Relaxed point defects in AlSi2RuRe (I4mm)

Each is one defect in a periodic cell, named by the atoms that it adds and removes. Nearby atoms may have rearranged, and its site needn't be the most stable one. Unless it was free, the lattice is the bulk crystal's, which may come from another functional.

One interstitial H atom (Al9HRe9Ru9Si18), relaxed in PBEsol with the lattice free:
46
Lattice="-9.3026 0 0 0 -9.2967 0.0063 4.6513 4.6437 6.8577" pbc="T T T"
Re -7.752 -7.775 1.57
Re -4.647 -7.76 1.566
Re -1.543 -7.775 1.57
Re -7.741 -4.672 1.56
Re -4.647 -4.673 1.602
Re -1.554 -4.672 1.56
Re -7.75 -1.571 1.565
Re -4.647 -1.577 1.559
Re -1.545 -1.571 1.565
Si -6.206 -6.225 2.691
Si -3.089 -6.225 2.691
Si 0.004 -6.218 2.682
Si -6.202 -3.117 2.687
Si -3.093 -3.117 2.687
Si 0.004 -3.124 2.68
Si -6.195 -0.022 2.679
Si -3.1 -0.022 2.679
Si 0.004 -0.024 2.671
Si -4.647 -4.676 4.107
Si -1.545 -4.671 4.091
Si 1.552 -4.671 4.091
Si -4.647 -1.571 4.089
Si -1.557 -1.58 4.083
Si 1.565 -1.58 4.083
Si -4.647 1.526 4.088
Si -1.555 1.538 4.081
Si 1.563 1.538 4.081
Ru -3.102 -3.128 5.232
Ru 0.004 -3.118 5.228
Ru 3.11 -3.128 5.232
Ru -3.096 -0.022 5.229
Ru 0.004 -0.009 5.16
Ru 3.104 -0.022 5.229
Ru -3.1 3.078 5.229
Ru 0.004 3.08 5.227
Ru 3.108 3.078 5.229
Al -4.647 -1.572 6.846
Al -1.635 -1.645 6.849
Al 1.642 -1.645 6.849
H 0.004 -0.507 6.788
Al -4.647 1.521 6.845
Al -1.584 1.564 6.844
Al 1.591 1.564 6.844
Al -4.647 4.618 6.845
Al -1.541 4.621 6.843
Al 1.549 4.621 6.843
